Relaxed structures: MgBi2Te4

In MgBi2Te4, every Bi atom was replaced by Sc, Y or La. Each began in the structure of MgBi2Te4, and the atoms and the lattice relaxed within its symmetry.

MgBi2Te4 (R-3m), relaxed in rev-vdW-DF2 (VASP):
{"group": "R-3m", "cell": {"a": 4.374, "c": 41.079}, "sites": [["Bi", "6c", 0, 0, 0.4238], ["Mg", "3a", 0, 0, 0], ["Te", "6c", 0, 0, 0.1329], ["Te", "6c", 0, 0, 0.2943]]}

MgBi2Te4 (R-3m), relaxed in optPBE-vdW (VASP):
{"group": "R-3m", "cell": {"a": 4.416, "c": 42.173}, "sites": [["Bi", "6c", 0, 0, 0.4226], ["Mg", "3a", 0, 0, 0], ["Te", "6c", 0, 0, 0.1305], ["Te", "6c", 0, 0, 0.295]]}

MgBi2Te4 (R-3m), relaxed in r2SCAN+rVV10 (VASP):
{"group": "R-3m", "cell": {"a": 4.352, "c": 41.736}, "sites": [["Bi", "6c", 0, 0, 0.4225], ["Mg", "3a", 0, 0, 0], ["Te", "6c", 0, 0, 0.1304], ["Te", "6c", 0, 0, 0.2948]]}

MgBi2Te4 (R-3m), relaxed in optB88-vdW (SIESTA):
{"group": "R-3m", "cell": {"a": 4.413, "c": 41.373}, "sites": [["Bi", "6c", 0, 0, 0.4243], ["Mg", "3a", 0, 0, 0], ["Te", "6c", 0, 0, 0.1336], ["Te", "6c", 0, 0, 0.2943]]}

MgSc2Te4 (R-3m), relaxed in rev-vdW-DF2 (VASP):
{"group": "R-3m", "cell": {"a": 4.138, "c": 40.657}, "sites": [["Mg", "3a", 0, 0, 0], ["Sc", "6c", 0, 0, 0.4229], ["Te", "6c", 0, 0, 0.1271], ["Te", "6c", 0, 0, 0.2908]]}

MgSc2Te4 (R-3m), relaxed in optB88-vdW (SIESTA):
{"group": "R-3m", "cell": {"a": 4.167, "c": 41.027}, "sites": [["Mg", "3a", 0, 0, 0], ["Sc", "6c", 0, 0, 0.423], ["Te", "6c", 0, 0, 0.1266], ["Te", "6c", 0, 0, 0.2907]]}

MgY2Te4 (R-3m), relaxed in rev-vdW-DF2 (VASP):
{"group": "R-3m", "cell": {"a": 4.303, "c": 41.66}, "sites": [["Mg", "3a", 0, 0, 0], ["Te", "6c", 0, 0, 0.1278], ["Te", "6c", 0, 0, 0.2934], ["Y", "6c", 0, 0, 0.4223]]}

MgY2Te4 (R-3m), relaxed in optB88-vdW (SIESTA):
{"group": "R-3m", "cell": {"a": 4.331, "c": 41.836}, "sites": [["Mg", "3a", 0, 0, 0], ["Te", "6c", 0, 0, 0.1274], ["Te", "6c", 0, 0, 0.2931], ["Y", "6c", 0, 0, 0.4225]]}

MgLa2Te4 (R-3m), relaxed in rev-vdW-DF2 (VASP):
{"group": "R-3m", "cell": {"a": 4.507, "c": 42.104}, "sites": [["La", "6c", 0, 0, 0.4218], ["Mg", "3a", 0, 0, 0], ["Te", "6c", 0, 0, 0.1282], ["Te", "6c", 0, 0, 0.2956]]}

MgLa2Te4 (R-3m), relaxed in optPBE-vdW (VASP):
{"group": "R-3m", "cell": {"a": 4.558, "c": 42.9}, "sites": [["La", "6c", 0, 0, 0.4212], ["Mg", "3a", 0, 0, 0], ["Te", "6c", 0, 0, 0.1267], ["Te", "6c", 0, 0, 0.296]]}

MgLa2Te4 (R-3m), relaxed in r2SCAN+rVV10 (VASP):
{"group": "R-3m", "cell": {"a": 4.523, "c": 42.306}, "sites": [["La", "6c", 0, 0, 0.4216], ["Mg", "3a", 0, 0, 0], ["Te", "6c", 0, 0, 0.1274], ["Te", "6c", 0, 0, 0.2959]]}

MgLa2Te4 (R-3m), relaxed in optB88-vdW (SIESTA):
{"group": "R-3m", "cell": {"a": 4.534, "c": 42.242}, "sites": [["La", "6c", 0, 0, 0.4223], ["Mg", "3a", 0, 0, 0], ["Te", "6c", 0, 0, 0.1287], ["Te", "6c", 0, 0, 0.2953]]}

MgY2Te4 (R-3m), held on the lattice of MgBi2Te4, relaxed in r2SCAN+D3(BJ) (VASP):
{"group": "R-3m", "cell": {"a": 4.344, "c": 41.63}, "sites": [["Mg", "3a", 0, 0, 0], ["Te", "6c", 0, 0, 0.1263], ["Te", "6c", 0, 0, 0.294], ["Y", "6c", 0, 0, 0.4217]]}

MgY2Te4 (R-3m), held on the lattice of MgBi2Te4, relaxed in rev-vdW-DF2 (VASP):
{"group": "R-3m", "cell": {"a": 4.374, "c": 41.079}, "sites": [["Mg", "3a", 0, 0, 0], ["Te", "6c", 0, 0, 0.1274], ["Te", "6c", 0, 0, 0.2934], ["Y", "6c", 0, 0, 0.4225]]}

MgY2Te4 (R-3m), held on the lattice of MgBi2Te4, relaxed in optB88-vdW (SIESTA):
{"group": "R-3m", "cell": {"a": 4.413, "c": 41.373}, "sites": [["Mg", "3a", 0, 0, 0], ["Te", "6c", 0, 0, 0.1268], ["Te", "6c", 0, 0, 0.2931], ["Y", "6c", 0, 0, 0.4226]]}
